Relaxed structures from a DFT study of an O vacancy near the interface of amorphous HfO2 on amorphous InGaZn4O7

They can include metastable forms and reference structures, such as a clean host or a free molecule. Learned potentials proposed many of the starting structures, and made any amorphous part.

A periodic cell (Ga11Hf40In11O156Zn44, charge +2), relaxed in HSE06:
262
Lattice="11 0 0 0 11 0 0 0 26.5684" pbc="T T T"
O 4.422 8.596 0.084
O 0.01 7.152 0.519
O 2.986 6.444 0.597
O 9.73 9.511 0.776
In 1.461 2.525 0.858
O 6.81 8.935 0.898
Zn 7.392 7.069 1.088
O 1.925 10.001 1.144
Zn 0.086 10.824 1.182
O 6.191 5.54 1.301
Zn 5.931 1.768 1.393
Zn 2.931 8.35 1.421
O 1.317 4.477 1.462
O 5.235 10.937 1.544
In 7.984 10.484 1.597
Zn 4.445 6.008 1.97
Zn 3.381 0.084 2.118
O 10.877 1.581 2.071
Zn 10.183 7.865 2.166
O 7.84 1.406 2.308
O 2.628 1.845 2.448
O 5.391 3.225 2.512
Zn 5.58 9.095 2.521
O 8.901 4.111 2.69
Zn 6.917 4.352 2.703
Ga 9.298 2.355 2.817
O 8.455 7.229 2.762
O 4.22 7.804 2.846
Zn 1.492 5.176 3.218
O 3.477 5.414 3.595
O 0.128 6.51 3.633
O 7.062 9.928 3.573
In 3.762 3.205 3.712
Zn 1.005 1.857 3.753
O 10.298 9.193 3.857
O 3.962 10.585 3.977
In 9.042 5.699 4.128
Zn 5.774 0.217 4.369
O 1.76 3.535 4.42
O 9.975 1.881 4.534
O 2.194 8.361 4.543
Zn 8.248 8.707 4.486
O 7.09 4.873 4.612
Ga 3.605 7.024 4.626
Ga 0.409 7.957 4.751
Zn 10.166 10.942 4.752
O 5.037 2.08 5.009
O 1.28 0.303 5.099
Ga 2.744 10.029 5.17
Zn 6.389 3.362 5.512
O 8.299 7.183 5.659
O 5.073 7.402 5.662
Zn 1.07 4.689 5.91
O 10.068 4.967 5.851
Zn 9.584 3.074 6.127
Zn 6.529 6.144 6.08
O 8.896 10.372 6.093
O 2.42 6.105 6.227
O 6.018 10.856 6.356
O 0.096 7.937 6.55
Ga 1.196 1.354 6.658
O 7.786 2.413 6.732
Zn 5.377 8.984 6.739
Zn 4.688 1.325 6.756
Ga 7.698 0.499 6.928
O 0.498 3.011 6.922
O 5.368 4.517 6.888
O 3.304 9.488 6.872
In 9.476 6.571 7.323
O 2.867 1.114 7.384
Zn 10.219 9.568 7.376
Zn 3.717 5.306 7.496
Zn 2.004 7.679 7.541
O 0.08 0.332 7.7
O 7.642 5.53 7.977
O 6.354 8.346 8.345
In 6.579 3.673 8.433
O 5.243 2.032 8.495
Ga 2.679 10.465 8.465
O 7.703 0.262 8.738
Zn 0.655 3.9 8.729
O 10.687 5.582 8.735
O 9.405 8.392 8.743
O 3.484 6.908 8.845
O 1.441 9.119 8.809
O 2.624 4.162 8.891
Zn 3.33 2.365 9.213
Ga 0.253 0.931 9.444
Zn 4.645 8.36 9.443
Zn 5.752 0.535 9.597
In 6.758 6.467 9.599
O 4.199 10.253 9.592
O 2.057 0.783 9.815
O 10.718 2.604 9.828
In 7.718 9.353 9.79
O 5.355 4.919 10.024
In 10.94 8.95 10.288
Zn 8.253 1.369 10.428
O 7.367 3.14 10.404
In 3.305 5.523 10.448
O 10.126 10.88 10.383
Ga 10.283 5.935 10.467
O 6.072 7.998 10.838
O 8.434 6.134 10.88
O 4.07 2.103 11.049
O 0.527 7.143 11.069
O 6.91 10.991 11.082
Zn 5.569 3.368 11.363
In 3.335 0 11.527
O 8.931 8.879 11.487
Zn 8.427 4.286 11.638
O 10.425 4.576 11.726
Zn 10.777 2.646 11.782
O 1.602 9.834 11.939
O 2.301 4.62 12.078
O 3.708 6.926 12.068
Zn 2.057 7.981 12.166
Zn 9.418 10.636 12.231
O 9.084 1.624 12.283
Zn 2.758 2.693 12.418
Zn 8.287 7.402 12.545
Ga 5.173 7.968 12.522
O 4.7 9.744 12.581
Zn 6.356 10.799 12.928
O 1.023 1.851 13.009
Zn 0.558 5.482 13.078
O 5.146 4.034 13.167
O 6.514 7.067 13.433
O 3.728 0.958 13.464
O 8.179 4.131 13.571
Zn 3.494 5.148 13.602
Zn 1.038 10.889 13.693
O 6.536 1.632 13.771
Ga 8.258 2.297 13.837
O 1.376 7.167 13.782
O 9.532 6.696 13.894
O 10.188 10.02 13.888
Zn 6.483 5.114 13.984
Zn 10.727 8.164 14.317
O 7.126 9.628 14.308
O 2.966 3.229 14.427
Zn 4.061 10.292 14.621
Hf 4.814 2.248 14.68
O 10.934 4.308 14.661
O 4.481 8.267 14.786
O 2.154 9.792 14.934
Hf 1.136 2.728 14.992
O 9.263 1.554 15.18
Hf 9.273 5.295 15.351
O 3.101 5.806 15.417
Hf 2.549 7.761 15.429
Hf 8.706 10.376 15.372
Hf 6.467 7.882 15.535
O 7.253 5.938 15.622
O 0.94 0.936 15.704
O 4.763 0.72 16.042
O 5.129 3.804 16.029
O 8.435 8.39 16.114
O 0.608 8.007 16.159
O 8.191 3.814 16.259
O 7.51 0.492 16.576
O 10.2 10.052 16.641
O 1.845 3.34 16.825
Hf 1.266 10.302 16.889
O 5.359 6.573 17.035
Hf 3.405 4.649 17.056
O 5.846 9.104 17.07
Hf 8.717 2.099 17.208
O 9.802 6.065 17.153
O 2.85 8.764 17.234
Hf 6.589 4.75 17.371
Hf 10.032 8.085 17.428
Hf 5.82 0.066 17.69
O 10.244 3.538 18.063
O 1.917 0.658 18.195
Hf 4.435 7.929 18.214
O 10.119 1.068 18.313
O 7.228 2.86 18.33
O 2.958 6.195 18.302
Hf 0.901 2.314 18.492
O 4.877 4.277 18.483
O 0.274 9.41 18.664
O 7.673 5.846 18.792
O 8.729 8.67 18.928
O 7.467 0.242 19.033
O 4.63 9.893 19.009
O 5.095 1.472 19.241
O 2.304 3.769 19.241
Hf 9.547 5.098 19.189
O 0.353 6.869 19.418
Hf 9.365 10.606 19.551
O 5.621 7.426 19.847
Hf 4.192 3.22 20.043
Hf 1.884 5.665 20.042
Hf 7.17 1.955 20.287
Hf 7.652 7.644 20.26
Hf 1.097 8.743 20.347
O 8.603 3.634 20.378
O 0.562 2.045 20.512
O 2.811 7.54 20.568
Hf 4.338 10.947 20.629
O 10.903 4.654 20.748
O 8.947 1.092 20.858
O 9.036 6.437 20.938
O 2.4 10.226 21.006
O 5.881 3.391 21.108
O 10.917 10.36 21.058
O 3.33 1.678 21.165
O 3.528 4.908 21.243
O 8.381 9.512 21.309
O 6.141 0.5 21.454
Hf 9.925 2.722 21.568
Hf 4.701 7.379 21.691
Hf 1.563 0.894 21.853
O 4.762 9.412 21.933
O 0.166 8.087 22.105
O 6.755 7.959 22.154
Hf 10.228 5.809 22.433
O 1.384 5.853 22.357
O 5.766 5.883 22.644
O 7.856 2.534 22.684
Hf 6.626 10.008 22.71
Hf 9.852 9.931 22.784
Hf 6.518 4.06 22.948
O 10.782 1.11 22.97
O 1.763 2.948 22.97
Hf 2.868 4.52 23.124
O 10.327 3.894 23.21
O 8.315 5.477 23.414
O 3.538 7.31 23.354
O 4.599 3.468 23.626
Hf 1.483 7.554 23.578
O 8.286 10.894 23.605
O 2.319 0.495 23.805
O 8.886 8.317 23.799
Hf 7.16 7.067 24.077
O 5.723 0.562 24.238
O 0.151 9.471 24.438
O 10.936 6.63 24.509
O 6.116 8.873 24.497
Hf 0.431 2.369 24.552
Hf 7.701 1.519 24.66
Hf 4.079 1.837 24.839
O 2.432 5.66 24.803
O 7.176 3.593 24.947
Zn 9.133 4.155 24.896
O 9.484 2.1 25.157
O 5.666 6.117 25.238
O 2.245 8.396 25.252
Hf 3.963 7.12 25.437
O 2.359 2.769 25.536
Hf 1.939 10.39 25.462
Hf 9.881 8.13 25.617
O 0.004 4.066 25.753
O 3.76 0.101 25.918
O 8.281 6.987 25.891
O 0.706 0.876 26.117
Hf 5.626 10.149 26.073
O 7.293 0.392 26.334
O 5.131 2.582 26.31
Zn 5.933 4.393 26.267
Hf 1.101 5.626 26.406

A periodic cell (Ga11Hf40In11O156Zn44), relaxed in HSE06:
262
Lattice="11 0 0 0 11 0 0 0 26.5684" pbc="T T T"
O 3.226 6.38 0.35
O 10.868 6.845 0.63
O 6.605 8.817 0.827
O 9.792 9.477 0.75
In 1.593 2.522 0.859
Zn 7.429 7.032 1.101
O 1.969 9.945 1.122
Zn 0.147 10.824 1.12
Zn 2.945 8.241 1.228
Zn 6 1.707 1.323
O 6.266 5.486 1.31
O 1.529 4.514 1.377
In 7.945 10.334 1.531
O 5.258 10.883 1.511
Zn 4.478 5.935 1.885
O 10.941 1.603 1.962
Zn 3.4 0.015 2.115
O 7.888 1.31 2.193
Zn 10.204 7.762 2.211
O 5.361 3.17 2.368
O 2.669 1.776 2.461
Zn 5.53 9.058 2.6
Ga 9.324 2.282 2.738
O 8.903 4.039 2.654
Zn 6.915 4.246 2.694
O 4.171 7.752 2.672
O 8.437 7.21 2.783
Zn 1.506 5.128 3.178
O 3.522 5.361 3.528
O 7.082 9.864 3.52
O 0.137 6.433 3.639
Zn 1.019 1.806 3.731
In 3.801 3.169 3.693
O 10.327 9.108 3.837
O 4.036 10.468 3.946
In 9.041 5.625 4.112
Zn 5.827 0.197 4.352
O 1.763 3.504 4.358
O 10.004 1.804 4.455
O 2.22 8.295 4.502
Zn 8.267 8.641 4.471
O 7.086 4.809 4.572
Ga 3.591 6.933 4.602
Ga 0.442 7.888 4.748
Zn 10.192 10.867 4.702
O 5.082 2.034 4.965
O 1.315 0.235 5.065
Ga 2.78 9.957 5.14
Zn 6.436 3.306 5.531
O 5.115 7.387 5.519
O 8.307 7.113 5.648
O 10.085 4.897 5.83
Zn 1.089 4.629 5.868
Zn 6.528 6.101 6.033
Zn 9.621 2.994 6.084
O 8.921 10.297 6.052
O 2.465 6.047 6.166
O 6.042 10.806 6.331
Ga 1.223 1.279 6.635
O 0.135 7.87 6.551
Zn 4.716 1.286 6.732
O 7.828 2.343 6.707
Zn 5.395 8.925 6.674
Ga 7.733 0.434 6.896
O 0.524 2.943 6.894
O 5.402 4.489 6.871
O 3.316 9.403 6.854
In 9.499 6.493 7.303
Zn 10.241 9.509 7.34
O 2.897 1.038 7.355
Zn 3.723 5.226 7.473
Zn 2.028 7.633 7.521
O 0.098 0.276 7.698
O 7.698 5.45 7.972
O 6.366 8.276 8.285
In 6.628 3.606 8.415
Ga 2.707 10.408 8.449
O 5.251 1.987 8.493
O 7.732 0.207 8.719
Zn 0.666 3.839 8.698
O 10.718 5.532 8.744
O 9.42 8.351 8.724
O 3.479 6.85 8.815
O 1.473 9.065 8.829
O 2.636 4.106 8.868
Zn 3.349 2.318 9.202
Ga 0.285 0.884 9.44
Zn 4.658 8.305 9.355
Zn 5.805 0.463 9.538
In 6.769 6.399 9.556
O 4.239 10.205 9.57
O 2.095 0.739 9.798
In 7.72 9.293 9.754
O 10.77 2.559 9.863
O 5.352 4.881 10.031
In 10.917 8.89 10.247
Zn 8.271 1.347 10.418
O 7.376 3.105 10.431
In 3.303 5.469 10.423
O 10.172 10.847 10.416
Ga 10.288 5.871 10.467
O 6.091 7.963 10.781
O 8.437 6.1 10.887
O 4.03 2.109 11.084
O 0.511 7.103 11.1
O 6.942 10.969 11.086
Zn 5.565 3.345 11.353
O 8.923 8.845 11.477
In 3.408 10.996 11.498
Zn 8.42 4.257 11.654
Zn 10.788 2.605 11.815
O 10.42 4.539 11.764
O 1.684 9.826 11.938
O 2.269 4.621 12.096
O 3.727 6.888 12.085
Zn 2.081 7.955 12.107
Zn 9.352 10.605 12.215
O 9.089 1.613 12.306
Ga 5.197 7.965 12.425
Zn 2.732 2.689 12.457
Zn 8.273 7.366 12.52
O 4.729 9.726 12.566
Zn 6.355 10.809 12.932
O 0.994 1.802 13.145
Zn 0.571 5.537 13.056
O 5.148 4.041 13.168
O 3.773 0.949 13.496
O 6.476 7.107 13.454
Zn 1.037 10.805 13.545
O 8.177 4.149 13.607
Zn 3.514 5.202 13.556
O 6.544 1.64 13.795
Ga 8.262 2.306 13.848
O 1.367 7.277 13.774
O 9.515 6.719 13.897
O 10.18 10.044 13.884
Zn 6.465 5.133 14.011
Zn 10.69 8.189 14.348
O 7.133 9.67 14.347
O 2.959 3.233 14.431
Hf 4.827 2.299 14.68
O 10.957 4.372 14.683
Zn 4.036 10.368 14.686
O 4.436 8.423 14.901
Hf 1.11 2.794 15.043
O 2.046 10.01 15.056
O 9.263 1.575 15.201
Hf 9.258 5.324 15.349
O 3.127 5.931 15.352
Hf 2.508 7.861 15.432
Hf 8.728 10.413 15.398
Hf 6.465 7.951 15.54
O 7.253 5.993 15.633
O 5.167 3.893 15.982
O 4.782 0.815 16.103
O 0.581 7.96 16.182
O 8.434 8.432 16.153
O 0.786 1.314 16.297
O 8.198 3.841 16.275
O 7.55 0.507 16.643
O 10.245 10.068 16.63
O 1.893 3.553 16.784
Hf 3.46 4.8 17.001
O 5.33 6.616 17.036
Hf 1.273 10.396 17.026
O 5.877 9.147 17.111
O 9.745 6.089 17.169
Hf 8.747 2.14 17.259
O 2.822 8.838 17.269
Hf 6.606 4.791 17.372
Hf 10.037 8.114 17.48
Hf 5.844 0.121 17.719
O 10.25 3.546 18.081
Hf 4.43 7.992 18.22
Hf 0.973 2.308 18.326
O 2.95 6.277 18.291
O 2.054 0.634 18.38
O 10.09 1.065 18.404
O 7.271 2.939 18.379
O 4.885 4.331 18.437
O 0.266 9.447 18.683
O 7.622 5.896 18.808
O 8.693 8.725 18.988
O 4.652 9.947 19.019
O 7.446 0.35 19.116
O 5.107 1.548 19.247
O 2.295 3.779 19.169
Hf 9.523 5.152 19.158
O 0.282 6.898 19.32
Hf 9.299 10.664 19.622
O 5.507 7.471 19.931
Hf 4.177 3.289 19.983
Hf 1.825 5.676 19.982
Hf 7.573 7.67 20.316
Hf 7.158 2.067 20.395
Hf 1.039 8.788 20.383
O 0.656 2.046 20.455
O 8.635 3.676 20.457
Hf 4.333 0.05 20.602
O 2.734 7.583 20.579
O 10.941 4.682 20.67
O 9.027 6.477 20.856
O 8.932 1.17 20.981
O 2.388 10.269 20.999
O 5.872 3.638 21.069
O 3.423 4.875 21.112
O 10.862 10.389 21.07
O 3.366 1.765 21.207
O 8.277 9.521 21.395
O 6.12 0.574 21.468
Hf 10.092 2.764 21.479
Hf 4.497 7.6 21.755
Hf 1.621 0.934 21.872
O 4.77 9.561 21.923
O 0.033 8.059 22.038
O 6.634 7.83 22.223
O 1.375 5.919 22.273
Hf 10.192 5.834 22.365
Hf 6.607 10.054 22.736
O 7.471 2.533 22.773
Hf 9.824 10.071 22.829
O 10.828 1.146 22.955
O 1.724 2.973 23.006
Hf 6.499 4.186 22.984
Hf 2.921 4.583 23.018
O 10.138 3.967 23.123
O 4.638 6.077 23.077
O 7.983 5.663 23.152
O 3.23 8.173 23.494
O 8.24 0.042 23.584
O 4.615 3.488 23.619
Hf 1.329 7.608 23.583
O 2.457 0.519 23.825
O 8.937 8.539 23.989
O 5.683 0.446 24.225
O 0.337 9.537 24.201
Hf 7.361 7.235 24.286
O 10.739 6.526 24.356
O 6.088 8.847 24.496
Hf 0.531 2.245 24.608
O 2.446 5.82 24.591
Hf 7.606 1.613 24.748
Hf 4.072 1.81 24.739
O 7.419 3.792 24.967
Zn 9.327 4.104 25.001
O 9.514 2.047 25.138
Hf 4.094 7.045 25.079
O 5.866 6.179 25.303
Hf 2.153 10.167 25.481
O 2.486 2.796 25.568
O 1.43 8.049 25.646
O 0.183 4.033 25.675
Hf 10.15 8.136 25.688
O 3.761 0.293 26.039
O 0.888 0.74 26.041
O 8.464 7.034 25.98
Hf 5.553 10.18 26.044
O 5.535 2.454 26.056
O 3.914 8.834 26.06
O 7.322 0.258 26.272
Zn 6.1 4.374 26.294
Hf 1.234 5.692 26.354
